Relaxed structures from a DFT study of these cases:
- Mo(CO)6 adsorbed on a full inhibitor layer of trichloro(propyl)silane (bound by Si(nPr)Cl3 → SiC3H7* + 3 Cl*; 1.3 per nm²) on bare W(110)
- the reaction Mo(CO)6 → Mo(CO)5* + CO* at a full inhibitor layer of trichloro(propyl)silane (bound by Si(nPr)Cl3 → SiC3H7* + 3 Cl*; 1.3 per nm²) on bare W(110)
- Mo(CO)6 adsorbed on a full inhibitor layer of trichloro(propyl)silane (bound by Si(nPr)Cl3 → SiC3H7* + 3 Cl*; 1.3 per nm²), less one molecule per cell, on bare W(110)
- the reaction Mo(CO)6 → Mo(CO)5* + CO* at a full inhibitor layer of trichloro(propyl)silane (bound by Si(nPr)Cl3 → SiC3H7* + 3 Cl*; 1.3 per nm²), less one molecule per cell, on bare W(110)

They can include metastable forms and reference structures, such as a clean host or a free molecule. Learned potentials proposed many of the starting structures, and made any amorphous part.

A slab (C12Cl6H14MoO6Si2W84), relaxed in r2SCAN+rVV10 with the first 42 atoms held:
125
Lattice="12.9382 0 0 -5.9863 11.47 0 0 0 27.5" pbc="T T F"
W 3.862 0.273 6
W 11.586 0.819 6
W 6.373 1.365 6
W 1.159 1.912 6
W 8.883 2.458 6
W 3.669 3.004 6
W -1.545 3.55 6
W 6.179 4.096 6
W 0.965 4.643 6
W 8.69 5.189 6
W 3.476 5.735 6
W -1.738 6.281 6
W 5.986 6.827 6
W 0.772 7.374 6
W 8.497 7.92 6
W 3.283 8.466 6
W -1.931 9.012 6
W 5.793 9.558 6
W 0.579 10.104 6
W -4.635 10.651 6
W 3.09 11.197 6
W 0 0 8.235
W 7.724 0.546 8.235
W 2.51 1.092 8.235
W 10.235 1.639 8.235
W 5.021 2.185 8.235
W -0.193 2.731 8.235
W 7.531 3.277 8.235
W 2.317 3.823 8.235
W 10.042 4.37 8.235
W 4.828 4.916 8.235
W -0.386 5.462 8.235
W 7.338 6.008 8.235
W 2.124 6.554 8.235
W -3.09 7.101 8.235
W 4.635 7.647 8.235
W -0.579 8.193 8.235
W 7.145 8.739 8.235
W 1.931 9.285 8.235
W -3.283 9.832 8.235
W 4.441 10.378 8.235
W -0.772 10.924 8.235
W 6.161 4.111 10.43
W 3.468 5.76 10.446
W 0.76 7.373 10.405
W 8.524 7.904 10.436
W -4.617 10.643 10.413
W 3.881 0.272 10.472
W 11.622 0.792 10.456
W 6.361 1.378 10.512
W 1.165 1.9 10.504
W 8.856 2.461 10.463
W 3.671 3.026 10.483
W -1.545 3.526 10.53
W 0.949 4.606 10.499
W 8.692 5.189 10.482
W -1.74 6.255 10.487
W 5.973 6.827 10.453
W 3.283 8.493 10.478
W -1.932 8.989 10.451
W 5.785 9.553 10.484
W 0.578 10.136 10.502
W 3.088 11.203 10.52
W 2.515 1.091 12.605
W 10.3 1.645 12.596
W 7.503 3.38 12.642
W -0.379 5.468 12.641
W 7.339 6.066 12.601
W 2.052 6.55 12.587
W -0.602 8.109 12.614
W 7.163 8.758 12.582
W -3.34 9.868 12.599
W -0.828 10.854 12.632
W 5.048 2.151 12.685
W 2.382 3.92 12.667
W 10.024 4.349 12.744
W 4.895 4.909 12.674
W -3.135 7.122 12.665
W 1.844 9.198 12.663
W 6.973 11.357 12.675
W 4.606 7.627 12.763
W 7.78 0.595 12.906
W -0.082 2.587 12.917
W 4.36 10.379 12.866
C 8.868 2.25 14.026
C 11.342 0.588 14.074
C 2.564 10.485 14.227
O 8.729 3.578 14.339
O -0.329 0.952 14.433
Si 3.508 6.014 14.468
Cl -1.801 9.228 14.509
Cl 5.871 0.587 14.612
Cl 1.917 2.513 14.649
Cl 5.725 3.632 14.611
Cl -1.115 4.239 14.624
Si 5.739 8.982 14.555
O 1.873 9.486 14.724
Cl 8.625 6.499 14.784
Mo 9.567 0.644 15.285
H -4.598 10.359 15.584
H 1.074 7.229 15.715
H 1.413 4.803 16.291
C 3.379 5.702 16.325
C 8.243 1.653 16.431
C 6.062 8.873 16.407
C 10.874 1.616 16.475
H 3.943 4.789 16.543
H 6.631 7.938 16.498
C -4.666 10.133 16.652
C 1.938 5.588 16.844
H 3.902 6.522 16.831
C 1.157 6.89 16.751
H -4.125 9.2 16.829
C 3.381 10.748 16.768
H 5.098 8.697 16.892
H 6.305 10.96 16.913
O 7.556 2.31 17.07
H 0.146 6.768 17.145
C 6.82 10.014 17.093
O 11.622 2.127 17.179
H -4.157 10.931 17.196
H 1.648 7.687 17.314
O 3.164 10.015 17.621
H 1.976 5.253 17.886
H 6.779 9.845 18.174

A slab (C12Cl6H14MoO6Si2W84), relaxed in r2SCAN+rVV10 with the first 42 atoms held:
125
Lattice="12.9382 0 0 -5.9863 11.47 0 0 0 27.5" pbc="T T F"
W 3.862 0.273 6
W 11.586 0.819 6
W 6.373 1.365 6
W 1.159 1.912 6
W 8.883 2.458 6
W 3.669 3.004 6
W -1.545 3.55 6
W 6.179 4.096 6
W 0.965 4.643 6
W 8.69 5.189 6
W 3.476 5.735 6
W -1.738 6.281 6
W 5.986 6.827 6
W 0.772 7.374 6
W 8.497 7.92 6
W 3.283 8.466 6
W -1.931 9.012 6
W 5.793 9.558 6
W 0.579 10.104 6
W -4.635 10.651 6
W 3.09 11.197 6
W 0 0 8.235
W 7.724 0.546 8.235
W 2.51 1.092 8.235
W 10.235 1.639 8.235
W 5.021 2.185 8.235
W -0.193 2.731 8.235
W 7.531 3.277 8.235
W 2.317 3.823 8.235
W 10.042 4.37 8.235
W 4.828 4.916 8.235
W -0.386 5.462 8.235
W 7.338 6.008 8.235
W 2.124 6.554 8.235
W -3.09 7.101 8.235
W 4.635 7.647 8.235
W -0.579 8.193 8.235
W 7.145 8.739 8.235
W 1.931 9.285 8.235
W -3.283 9.832 8.235
W 4.441 10.378 8.235
W -0.772 10.924 8.235
W 6.161 4.109 10.432
W 5.973 6.829 10.448
W 0.759 7.376 10.408
W 8.529 7.905 10.444
W -4.611 10.645 10.421
W 3.873 0.275 10.457
W 11.623 0.793 10.459
W 6.363 1.382 10.502
W 1.165 1.902 10.508
W 8.856 2.46 10.462
W 3.668 3.029 10.487
W -1.547 3.528 10.53
W 0.949 4.609 10.5
W 8.693 5.19 10.481
W 3.468 5.762 10.45
W -1.74 6.259 10.497
W 3.283 8.495 10.479
W -1.933 8.987 10.452
W 5.79 9.552 10.487
W 0.584 10.13 10.481
W 3.089 11.204 10.515
W 2.52 1.072 12.611
W 10.291 1.649 12.598
W 7.514 3.372 12.648
W -0.373 5.463 12.637
W 7.335 6.06 12.592
W 2.046 6.554 12.591
W -0.608 8.155 12.631
W 7.167 8.76 12.578
W -3.301 9.88 12.629
W -0.808 10.877 12.568
W 5.046 2.162 12.673
W 2.38 3.929 12.668
W 10.031 4.361 12.748
W 4.892 4.911 12.682
W -3.131 7.118 12.7
W 1.833 9.206 12.66
W 6.971 11.354 12.682
W 4.616 7.629 12.765
W 7.778 0.594 12.899
W -0.094 2.603 12.913
W 4.358 10.387 12.857
C 8.877 2.263 14.033
C 11.341 0.599 14.07
C 2.561 10.489 14.227
O 8.735 3.59 14.348
O -0.332 0.977 14.425
Si 3.511 6.031 14.472
Si 5.724 9.007 14.545
Cl 5.817 0.522 14.607
Cl 1.927 2.505 14.638
Cl 5.725 3.612 14.61
Cl -1.11 4.244 14.635
Cl -2.148 8.666 14.558
O 1.879 9.486 14.722
Cl 8.442 6.441 14.786
Mo 9.565 0.639 15.285
H 1.037 7.193 15.7
H -4.805 9.965 16.022
H 1.459 4.783 16.31
C 3.389 5.757 16.334
C 8.238 1.647 16.43
C 6.23 9.004 16.354
C 10.893 1.561 16.493
H 6.638 7.994 16.493
H 3.993 4.877 16.579
H 6.886 11.05 16.584
C 1.123 6.865 16.74
C 7.293 10.045 16.72
C 3.368 10.724 16.748
H 3.873 6.615 16.816
C 1.953 5.595 16.852
H 5.359 9.083 17.007
O 7.543 2.301 17.064
H 0.114 6.708 17.126
O 11.661 2.026 17.207
H 1.579 7.685 17.299
O 3.148 9.974 17.586
H 2 5.277 17.899
C -5.153 9.873 18.151
H 8.239 8.89 18.293
H -4.407 10.629 18.402
H 6.961 9.966 18.863

A slab (C6Cl6H14Si2W84), relaxed in r2SCAN+rVV10 with the first 42 atoms held:
112
Lattice="12.9382 0 0 -5.9863 11.47 0 0 0 27.5" pbc="T T F"
W 3.862 0.273 6
W 11.586 0.819 6
W 6.373 1.365 6
W 1.159 1.912 6
W 8.883 2.458 6
W 3.669 3.004 6
W -1.545 3.55 6
W 6.179 4.096 6
W 0.965 4.643 6
W 8.69 5.189 6
W 3.476 5.735 6
W -1.738 6.281 6
W 5.986 6.827 6
W 0.772 7.374 6
W 8.497 7.92 6
W 3.283 8.466 6
W -1.931 9.012 6
W 5.793 9.558 6
W 0.579 10.104 6
W -4.635 10.651 6
W 3.09 11.197 6
W 0 0 8.235
W 7.724 0.546 8.235
W 2.51 1.092 8.235
W 10.235 1.639 8.235
W 5.021 2.185 8.235
W -0.193 2.731 8.235
W 7.531 3.277 8.235
W 2.317 3.823 8.235
W 10.042 4.37 8.235
W 4.828 4.916 8.235
W -0.386 5.462 8.235
W 7.338 6.008 8.235
W 2.124 6.554 8.235
W -3.09 7.101 8.235
W 4.635 7.647 8.235
W -0.579 8.193 8.235
W 7.145 8.739 8.235
W 1.931 9.285 8.235
W -3.283 9.832 8.235
W 4.441 10.378 8.235
W -0.772 10.924 8.235
W 8.895 2.45 10.447
W 0.764 7.378 10.416
W 3.068 11.202 10.439
W 3.852 0.267 10.451
W 11.59 0.823 10.489
W 6.363 1.365 10.476
W 1.156 1.91 10.497
W 3.673 3.019 10.495
W -1.543 3.549 10.491
W 6.198 4.095 10.455
W 0.964 4.627 10.506
W 8.694 5.192 10.467
W 3.483 5.751 10.474
W -1.731 6.283 10.486
W 5.975 6.818 10.474
W 8.521 7.902 10.458
W 3.276 8.465 10.472
W -1.94 9.011 10.48
W 5.788 9.546 10.481
W 0.566 10.103 10.476
W -4.642 10.663 10.463
W 7.768 0.567 12.628
W 2.481 1.079 12.644
W 10.227 1.563 12.633
W 4.998 2.125 12.619
W 7.558 3.273 12.625
W 10.035 4.306 12.606
W 7.377 6.031 12.643
W 2.054 6.606 12.622
W -0.59 8.117 12.634
W 7.17 8.72 12.603
W 1.881 9.279 12.636
W -3.306 9.895 12.649
W 4.378 10.401 12.625
W -0.748 10.965 12.649
W -0.188 2.644 12.748
W 2.379 3.919 12.701
W 4.913 4.905 12.713
W -0.355 5.506 12.651
W -3.119 7.101 12.711
W 6.882 11.383 12.728
W 4.643 7.641 12.812
Si 3.496 5.903 14.482
Si 5.721 9.453 14.463
Cl 1.625 2.478 14.604
Cl 5.911 3.391 14.555
Cl -1.244 4.197 14.551
Cl -2.127 8.669 14.55
Cl 0.967 10.758 14.612
Cl 8.56 6.289 14.817
H 1.503 7.699 15.821
H 12.766 0.266 15.983
H -4.952 10.479 16.14
H 1.187 5.255 16.287
C 3.317 5.607 16.34
C 5.958 9.766 16.308
H 3.634 4.574 16.523
C 7.034 10.83 16.55
H 4.996 10.087 16.724
C 1.491 7.311 16.844
H 6.225 8.823 16.797
C 1.899 5.845 16.874
H 4.036 6.253 16.856
H 0.483 7.452 17.24
H 2.176 7.921 17.439
H 1.841 5.467 17.901
C -5.74 11.182 18.024
H 1.03 0.459 18.165
H 12.257 0.116 18.436
H 7.467 10.299 18.608

A slab (C12Cl6H14MoO6Si2W84), relaxed in r2SCAN+rVV10 with the first 42 atoms held:
125
Lattice="12.9382 0 0 -5.9863 11.47 0 0 0 27.5" pbc="T T F"
W 3.862 0.273 6
W 11.586 0.819 6
W 6.373 1.365 6
W 1.159 1.912 6
W 8.883 2.458 6
W 3.669 3.004 6
W -1.545 3.55 6
W 6.179 4.096 6
W 0.965 4.643 6
W 8.69 5.189 6
W 3.476 5.735 6
W -1.738 6.281 6
W 5.986 6.827 6
W 0.772 7.374 6
W 8.497 7.92 6
W 3.283 8.466 6
W -1.931 9.012 6
W 5.793 9.558 6
W 0.579 10.104 6
W -4.635 10.651 6
W 3.09 11.197 6
W 0 0 8.235
W 7.724 0.546 8.235
W 2.51 1.092 8.235
W 10.235 1.639 8.235
W 5.021 2.185 8.235
W -0.193 2.731 8.235
W 7.531 3.277 8.235
W 2.317 3.823 8.235
W 10.042 4.37 8.235
W 4.828 4.916 8.235
W -0.386 5.462 8.235
W 7.338 6.008 8.235
W 2.124 6.554 8.235
W -3.09 7.101 8.235
W 4.635 7.647 8.235
W -0.579 8.193 8.235
W 7.145 8.739 8.235
W 1.931 9.285 8.235
W -3.283 9.832 8.235
W 4.441 10.378 8.235
W -0.772 10.924 8.235
W 8.878 2.457 10.436
W -1.524 3.54 10.449
W 8.685 5.21 10.435
W -1.732 6.276 10.446
W 0.762 7.382 10.412
W -1.935 9.009 10.449
W -4.652 10.64 10.448
W 3.874 0.295 10.502
W 11.592 0.806 10.482
W 6.366 1.367 10.502
W 1.166 1.928 10.522
W 3.682 3.029 10.524
W 6.185 4.086 10.454
W 0.969 4.64 10.49
W 3.474 5.74 10.469
W 5.997 6.835 10.479
W 8.51 7.92 10.462
W 3.292 8.485 10.462
W 5.794 9.559 10.48
W 0.571 10.131 10.482
W 3.081 11.212 10.483
W 2.509 1.039 12.584
W 7.584 3.331 12.595
W 10.031 4.378 12.619
W -0.334 5.489 12.628
W 7.353 6.018 12.613
W 2.115 6.609 12.589
W -3.092 7.113 12.61
W -0.591 8.137 12.617
W -3.26 9.895 12.617
W 10.241 1.695 12.659
W -0.18 2.714 12.716
W 4.909 4.954 12.67
W 4.652 7.657 12.74
W 7.197 8.758 12.714
W 1.88 9.231 12.663
W 4.385 10.364 12.728
W -0.783 10.87 12.652
W 6.954 11.404 12.747
W 7.796 0.573 12.78
W 5.094 2.199 12.788
W 2.339 3.971 12.862
C 11.558 1.259 14.143
C 2.683 10.512 14.231
O -0.077 1.287 14.413
Si 3.535 5.986 14.486
Cl 6.021 0.608 14.621
Cl 3.15 2.25 14.608
Cl 6.07 3.759 14.555
Cl 0.403 4.158 14.644
C 10.206 4.707 14.604
Cl 8.248 7.256 14.573
Cl -1.711 9.333 14.561
Si 5.641 9.389 14.598
O 1.959 9.528 14.7
Mo 9.883 0.471 15.277
O 10.31 4.888 15.74
H 1.118 6.947 15.82
C 8.819 1.973 15.954
H -5.146 10.792 16.094
H 6.238 7.771 16.285
O 8.181 2.809 16.43
C 3.629 5.731 16.36
C 5.795 8.768 16.386
H 4.212 4.818 16.523
C 11.246 1.057 16.643
H -4.366 9.306 16.641
H 4.236 6.554 16.747
H 4.762 8.617 16.718
C 3.12 10.882 16.801
H 1.776 4.739 16.857
C 1.395 6.863 16.876
C -5.028 10.119 16.949
C 2.298 5.662 17.118
H 1.894 7.795 17.15
O 12.002 1.48 17.394
C 6.565 9.588 17.424
H 0.475 6.787 17.458
O 2.727 10.294 17.704
H -4.528 10.677 17.741
H 5.942 10.418 17.759
H 2.526 5.584 18.186
H 6.711 8.955 18.305

A slab (C9Cl3H7MoO6SiW84), relaxed in r2SCAN+rVV10 with the first 42 atoms held:
111
Lattice="12.9382 0 0 -5.9863 11.47 0 0 0 25" pbc="T T F"
W 3.862 0.273 6
W 11.586 0.819 6
W 6.373 1.365 6
W 1.159 1.912 6
W 8.883 2.458 6
W 3.669 3.004 6
W -1.545 3.55 6
W 6.179 4.096 6
W 0.965 4.643 6
W 8.69 5.189 6
W 3.476 5.735 6
W -1.738 6.281 6
W 5.986 6.827 6
W 0.772 7.374 6
W 8.497 7.92 6
W 3.283 8.466 6
W -1.931 9.012 6
W 5.793 9.558 6
W 0.579 10.104 6
W -4.635 10.651 6
W 3.09 11.197 6
W 0 0 8.235
W 7.724 0.546 8.235
W 2.51 1.092 8.235
W 10.235 1.639 8.235
W 5.021 2.185 8.235
W -0.193 2.731 8.235
W 7.531 3.277 8.235
W 2.317 3.823 8.235
W 10.042 4.37 8.235
W 4.828 4.916 8.235
W -0.386 5.462 8.235
W 7.338 6.008 8.235
W 2.124 6.554 8.235
W -3.09 7.101 8.235
W 4.635 7.647 8.235
W -0.579 8.193 8.235
W 7.145 8.739 8.235
W 1.931 9.285 8.235
W -3.283 9.832 8.235
W 4.441 10.378 8.235
W -0.772 10.924 8.235
W 8.88 2.458 10.432
W 0.761 7.399 10.434
W -4.602 10.637 10.411
W 3.867 0.266 10.464
W 11.586 0.828 10.478
W 6.368 1.37 10.467
W 1.155 1.903 10.518
W 3.669 3.007 10.492
W -1.552 3.528 10.485
W 6.203 4.114 10.477
W 0.947 4.617 10.486
W 8.689 5.174 10.461
W 3.48 5.762 10.488
W -1.729 6.269 10.469
W 5.99 6.817 10.511
W 8.507 7.883 10.456
W 3.278 8.481 10.501
W -1.93 9.003 10.473
W 5.79 9.546 10.488
W 0.558 10.1 10.46
W 3.067 11.196 10.464
W 7.719 0.534 12.573
W 5.016 2.107 12.637
W 7.554 3.304 12.625
W 10.001 4.383 12.608
W -0.449 5.434 12.632
W 1.983 6.538 12.594
W -3.1 7.051 12.583
W 7.231 8.78 12.621
W -3.291 9.819 12.623
W -0.736 10.959 12.63
W -5.894 11.386 12.637
W 2.509 1.101 12.666
W 10.176 1.635 12.673
W 2.311 3.884 12.697
W 4.842 4.845 12.698
W -0.562 8.151 12.653
W 4.439 10.481 12.661
W -0.267 2.732 12.824
W 7.342 6.055 12.846
W 1.941 9.278 12.764
W 4.553 7.628 12.971
C 11.646 0.438 13.991
C 6.363 7.593 14.156
C 3.601 9.083 14.198
O 11.377 1.717 14.419
Cl 5.906 3.411 14.547
Si 3.344 5.721 14.467
Cl -1.596 9.567 14.513
Cl 1.581 2.488 14.615
O 7.013 6.559 14.752
O 2.422 9.276 14.757
Mo 5.675 9.654 14.951
C 7.453 10.173 15.768
H 1.236 7.403 15.877
H 0.978 4.91 16.1
C 4.646 10.931 16.131
C 3.095 5.329 16.298
O -4.504 10.471 16.281
H 3.451 4.3 16.423
C 5.437 8.357 16.477
O 10.019 0.164 16.789
C 1.642 5.468 16.77
H 3.755 5.959 16.899
C 1.183 6.915 16.854
H 0.152 6.981 17.206
O 5.363 7.653 17.374
H 1.812 7.488 17.539
H 1.554 4.993 17.753

A slab (C9Cl3H7MoO6SiW84), relaxed in r2SCAN+rVV10 with the first 42 atoms held:
111
Lattice="12.9382 0 0 -5.9863 11.47 0 0 0 25" pbc="T T F"
W 3.862 0.273 6
W 11.586 0.819 6
W 6.373 1.365 6
W 1.159 1.912 6
W 8.883 2.458 6
W 3.669 3.004 6
W -1.545 3.55 6
W 6.179 4.096 6
W 0.965 4.643 6
W 8.69 5.189 6
W 3.476 5.735 6
W -1.738 6.281 6
W 5.986 6.827 6
W 0.772 7.374 6
W 8.497 7.92 6
W 3.283 8.466 6
W -1.931 9.012 6
W 5.793 9.558 6
W 0.579 10.104 6
W -4.635 10.651 6
W 3.09 11.197 6
W 0 0 8.235
W 7.724 0.546 8.235
W 2.51 1.092 8.235
W 10.235 1.639 8.235
W 5.021 2.185 8.235
W -0.193 2.731 8.235
W 7.531 3.277 8.235
W 2.317 3.823 8.235
W 10.042 4.37 8.235
W 4.828 4.916 8.235
W -0.386 5.462 8.235
W 7.338 6.008 8.235
W 2.124 6.554 8.235
W -3.09 7.101 8.235
W 4.635 7.647 8.235
W -0.579 8.193 8.235
W 7.145 8.739 8.235
W 1.931 9.285 8.235
W -3.283 9.832 8.235
W 4.441 10.378 8.235
W -0.772 10.924 8.235
W 8.889 2.458 10.438
W 0.759 7.403 10.436
W 3.862 0.264 10.474
W 11.581 0.813 10.485
W 6.372 1.362 10.469
W 1.154 1.9 10.513
W 3.674 3.002 10.483
W -1.548 3.533 10.474
W 6.212 4.105 10.473
W 0.958 4.634 10.471
W 8.7 5.177 10.456
W 3.478 5.753 10.464
W -1.728 6.282 10.466
W 5.988 6.816 10.514
W 8.497 7.895 10.462
W 3.277 8.474 10.477
W -1.938 9.013 10.48
W 5.8 9.552 10.478
W 0.561 10.096 10.468
W -4.626 10.646 10.452
W 3.079 11.198 10.471
W 7.718 0.539 12.574
W 5.01 2.1 12.647
W 7.55 3.297 12.618
W 10.024 4.372 12.604
W -0.432 5.472 12.623
W 2.019 6.573 12.586
W -3.104 7.067 12.59
W 7.202 8.799 12.648
W -3.329 9.827 12.642
W -0.733 10.966 12.636
W 2.502 1.118 12.672
W 10.211 1.644 12.694
W -0.177 2.788 12.689
W 2.342 3.906 12.685
W 4.841 4.831 12.682
W -0.572 8.164 12.666
W 4.42 10.358 12.652
W 12.881 -0.001 12.763
W 7.381 6.055 12.8
W 4.653 7.534 12.822
W 1.948 9.279 12.759
C 11.806 0.976 14.103
C 6.281 7.401 14.172
Si 3.361 5.748 14.445
C 3.565 9.499 14.379
Cl 5.897 3.414 14.547
Cl -1.576 9.601 14.522
Cl 1.614 2.57 14.62
O 11.015 1.691 14.767
O 6.957 6.411 14.752
O 2.411 9.347 14.865
Mo 5.701 9.396 14.964
C 7.592 9.359 15.702
O -4.335 9.317 16.239
C 3.202 5.444 16.29
C 5.381 10.876 16.336
H 2.98 4.376 16.399
H 1.147 6.084 16.432
C 5.173 8.283 16.531
H 4.167 5.61 16.774
H 2.3 7.349 16.779
C 2.097 6.286 16.939
O 11.207 0.119 17.214
O 4.952 7.711 17.499
C 1.968 5.996 18.428
H 1.724 4.946 18.602
H 2.903 6.214 18.948
H 1.181 6.603 18.88

A slab (C9Cl3H7MoO6SiW84), relaxed in r2SCAN+rVV10 with the first 42 atoms held:
111
Lattice="12.9382 0 0 -5.9863 11.47 0 0 0 25" pbc="T T F"
W 3.862 0.273 6
W 11.586 0.819 6
W 6.373 1.365 6
W 1.159 1.912 6
W 8.883 2.458 6
W 3.669 3.004 6
W -1.545 3.55 6
W 6.179 4.096 6
W 0.965 4.643 6
W 8.69 5.189 6
W 3.476 5.735 6
W -1.738 6.281 6
W 5.986 6.827 6
W 0.772 7.374 6
W 8.497 7.92 6
W 3.283 8.466 6
W -1.931 9.012 6
W 5.793 9.558 6
W 0.579 10.104 6
W -4.635 10.651 6
W 3.09 11.197 6
W 0 0 8.235
W 7.724 0.546 8.235
W 2.51 1.092 8.235
W 10.235 1.639 8.235
W 5.021 2.185 8.235
W -0.193 2.731 8.235
W 7.531 3.277 8.235
W 2.317 3.823 8.235
W 10.042 4.37 8.235
W 4.828 4.916 8.235
W -0.386 5.462 8.235
W 7.338 6.008 8.235
W 2.124 6.554 8.235
W -3.09 7.101 8.235
W 4.635 7.647 8.235
W -0.579 8.193 8.235
W 7.145 8.739 8.235
W 1.931 9.285 8.235
W -3.283 9.832 8.235
W 4.441 10.378 8.235
W -0.772 10.924 8.235
W 8.878 2.46 10.435
W 0.762 7.4 10.432
W -4.607 10.632 10.417
W 3.867 0.267 10.463
W 11.586 0.832 10.48
W 6.366 1.369 10.472
W 1.154 1.902 10.522
W 3.669 3.009 10.496
W -1.556 3.529 10.488
W 6.2 4.109 10.474
W 0.946 4.615 10.489
W 8.686 5.176 10.471
W 3.481 5.752 10.482
W -1.73 6.272 10.471
W 5.992 6.825 10.49
W 8.511 7.89 10.454
W 3.286 8.477 10.517
W -1.927 9.007 10.471
W 5.794 9.56 10.468
W 0.563 10.102 10.458
W 3.067 11.198 10.468
W 7.719 0.529 12.58
W 5.012 2.107 12.639
W 7.551 3.306 12.628
W 10.01 4.381 12.613
W -0.443 5.43 12.634
W 1.992 6.538 12.591
W -3.079 7.054 12.583
W -0.551 8.156 12.647
W 7.197 8.73 12.635
W -3.281 9.831 12.613
W -0.744 10.957 12.639
W -5.881 11.372 12.641
W 2.512 1.105 12.675
W 10.17 1.63 12.676
W 2.307 3.888 12.698
W 4.88 4.881 12.69
W 4.461 10.473 12.664
W -0.262 2.728 12.833
W 7.346 6.048 12.767
W 1.945 9.291 12.771
W 4.534 7.646 12.852
C 11.618 0.419 13.968
C 3.655 9.013 14.188
O 11.381 1.704 14.41
Si 3.384 5.748 14.448
C 6.881 7.681 14.368
Cl -1.602 9.557 14.523
Cl 1.577 2.497 14.621
Cl 5.898 3.41 14.551
O 2.478 9.201 14.751
O 7.175 6.589 14.909
Mo 5.736 9.639 15
H 0.746 6.598 15.706
C 7.408 10.358 15.868
C 4.568 10.801 16.151
C 3.309 5.549 16.318
O -4.589 10.762 16.384
H 2.935 4.535 16.505
C 5.577 8.32 16.491
H 4.342 5.572 16.675
C 0.957 6.427 16.767
H 2.761 7.591 16.796
O 3.872 11.438 16.795
H 0.605 5.422 17.017
C 2.443 6.578 17.057
H 0.368 7.144 17.34
O 5.563 7.602 17.383
H 2.624 6.464 18.131

A slab (C9Cl3H7MoO6SiW84), relaxed in r2SCAN+rVV10 with the first 42 atoms held:
111
Lattice="12.9382 0 0 -5.9863 11.47 0 0 0 25" pbc="T T F"
W 3.862 0.273 6
W 11.586 0.819 6
W 6.373 1.365 6
W 1.159 1.912 6
W 8.883 2.458 6
W 3.669 3.004 6
W -1.545 3.55 6
W 6.179 4.096 6
W 0.965 4.643 6
W 8.69 5.189 6
W 3.476 5.735 6
W -1.738 6.281 6
W 5.986 6.827 6
W 0.772 7.374 6
W 8.497 7.92 6
W 3.283 8.466 6
W -1.931 9.012 6
W 5.793 9.558 6
W 0.579 10.104 6
W -4.635 10.651 6
W 3.09 11.197 6
W 0 0 8.235
W 7.724 0.546 8.235
W 2.51 1.092 8.235
W 10.235 1.639 8.235
W 5.021 2.185 8.235
W -0.193 2.731 8.235
W 7.531 3.277 8.235
W 2.317 3.823 8.235
W 10.042 4.37 8.235
W 4.828 4.916 8.235
W -0.386 5.462 8.235
W 7.338 6.008 8.235
W 2.124 6.554 8.235
W -3.09 7.101 8.235
W 4.635 7.647 8.235
W -0.579 8.193 8.235
W 7.145 8.739 8.235
W 1.931 9.285 8.235
W -3.283 9.832 8.235
W 4.441 10.378 8.235
W -0.772 10.924 8.235
W 8.872 2.464 10.426
W 0.77 7.403 10.432
W -4.623 10.623 10.439
W 3.859 0.259 10.463
W 11.585 0.833 10.478
W 6.36 1.371 10.471
W 1.154 1.906 10.524
W 3.668 3.011 10.503
W -1.554 3.533 10.481
W 6.19 4.098 10.459
W 0.956 4.612 10.489
W 8.696 5.195 10.471
W 3.486 5.75 10.49
W -1.709 6.267 10.45
W 5.994 6.833 10.499
W 8.513 7.91 10.457
W 3.288 8.479 10.513
W -1.938 8.992 10.497
W 5.786 9.561 10.471
W 0.56 10.102 10.452
W 3.055 11.202 10.458
W 7.715 0.526 12.571
W 5.008 2.112 12.637
W 7.556 3.309 12.617
W 10.031 4.382 12.594
W -0.423 5.426 12.619
W 7.353 6.011 12.628
W 2.006 6.546 12.581
W -0.557 8.16 12.649
W -0.749 10.96 12.636
W -5.91 11.366 12.642
W 2.506 1.09 12.677
W 10.169 1.631 12.651
W 2.318 3.898 12.71
W 4.893 4.906 12.721
W -3.047 7.029 12.678
W 7.222 8.662 12.742
W -3.284 9.87 12.655
W 4.427 10.467 12.658
W -0.25 2.732 12.822
W 1.95 9.298 12.781
W 4.579 7.659 12.857
C 11.573 0.428 14.004
C 8.458 7.891 14.084
C 3.669 9.025 14.216
O 11.37 1.75 14.369
Si 3.385 5.794 14.464
Cl -1.567 9.596 14.53
Cl 1.584 2.473 14.612
Cl 5.909 3.38 14.557
O 2.459 9.179 14.74
O -3.641 7.333 14.826
Mo 5.64 9.838 14.91
H 0.919 7.211 15.66
C 6.05 8.081 15.849
C 7.325 10.55 15.821
H 1.216 4.785 16.269
C 3.189 5.684 16.336
O 6.316 7.121 16.419
C 4.514 10.483 16.442
O -4.681 10.929 16.366
H 3.783 4.821 16.656
C 0.966 6.878 16.701
C 1.737 5.573 16.822
H 3.668 6.568 16.77
H -0.058 6.764 17.062
H 1.446 7.675 17.273
O 3.809 10.873 17.255
H 1.752 5.251 17.868
